Relaxed surfaces of Hf4ZrN4 (I4/m)

Miller indices refer to the conventional cell with roughly a = 7.2 Å, c = 4.5 Å. A slab's termination, or an adsorbate's site, needn't be the most stable one. Unless it was free, the lattice is the bulk crystal's, which may come from another functional.

A (001) slab (20 Hf, 20 N and 5 Zr atoms), relaxed in r2SCAN:
45
Lattice="7.2067 0 0 0 7.2067 0 0 0 23.999" pbc="T T F"
N 4.986 0.746 7.412
N 0.746 2.22 7.412
N 6.461 4.986 7.412
N 2.22 6.461 7.412
Zr 0 0 7.558
Hf 2.797 1.344 7.596
Hf 5.862 2.797 7.596
Hf 1.344 4.41 7.596
Hf 4.41 5.862 7.596
N 2.895 1.405 9.749
N 5.802 2.895 9.749
N 1.405 4.311 9.749
N 4.311 5.802 9.749
Hf 5.028 0.738 9.762
Hf 0.738 2.179 9.762
Zr 3.603 3.603 9.764
Hf 6.469 5.028 9.762
Hf 2.179 6.469 9.762
Zr 0 0 12
N 4.989 0.74 12
Hf 2.821 1.371 12
N 0.74 2.218 12
Hf 5.835 2.821 12
Hf 1.371 4.386 12
N 6.467 4.989 12
Hf 4.386 5.835 12
N 2.218 6.467 12
Hf 5.028 0.738 14.237
Hf 0.738 2.179 14.237
Zr 3.603 3.603 14.235
Hf 6.469 5.028 14.237
Hf 2.179 6.469 14.237
N 2.895 1.405 14.25
N 5.802 2.895 14.25
N 1.405 4.311 14.25
N 4.311 5.802 14.25
Zr 0 0 16.441
Hf 2.797 1.344 16.403
Hf 5.862 2.797 16.403
Hf 1.344 4.41 16.403
Hf 4.41 5.862 16.403
N 4.986 0.746 16.587
N 0.746 2.22 16.587
N 6.461 4.986 16.587
N 2.22 6.461 16.587

A (310) slab (20 Hf, 20 N and 5 Zr atoms), relaxed in r2SCAN:
45
Lattice="4.4995 0 0 2.2498 11.3948 0 0 0 24.2511" pbc="T T F"
N 4.499 9.088 7.415
N 4.499 4.616 7.523
N 2.25 6.828 7.54
N 2.25 11.331 7.479
Zr 4.5 2.26 7.593
Hf 2.25 9.091 7.626
Hf 2.25 4.667 7.655
Hf 4.5 6.88 7.731
Hf 4.499 11.234 7.689
N 2.25 0.036 9.838
Hf 4.5 0.034 9.82
N 4.499 2.259 9.836
Hf 4.5 4.535 9.798
N 2.25 4.58 9.793
Hf 2.25 2.304 9.852
Hf 2.25 6.795 9.915
N 4.5 6.788 9.872
Zr 4.499 9.095 9.875
Hf 4.499 11.37 12.011
N 4.499 0.011 12.063
N 2.25 2.225 12.083
Hf 4.5 2.231 12.125
Zr 2.25 4.558 12.126
Hf 4.499 6.885 12.126
N 2.25 6.891 12.168
Hf 2.25 9.14 12.241
N 4.5 9.105 12.188
Hf 2.25 2.321 14.336
Zr 4.5 0.021 14.376
N 4.499 2.328 14.379
Hf 2.25 6.812 14.399
N 4.5 6.856 14.415
N 2.25 9.08 14.413
Hf 4.499 9.082 14.431
N 2.25 4.536 14.458
Hf 4.499 4.581 14.453
Hf 4.499 2.236 16.52
Hf 2.25 0.025 16.625
Hf 2.25 4.448 16.596
Hf 2.25 9.276 16.563
N 2.25 2.287 16.711
N 4.5 4.5 16.729
Zr 4.499 6.856 16.658
N 4.5 0.027 16.836
N 4.5 9.18 16.772
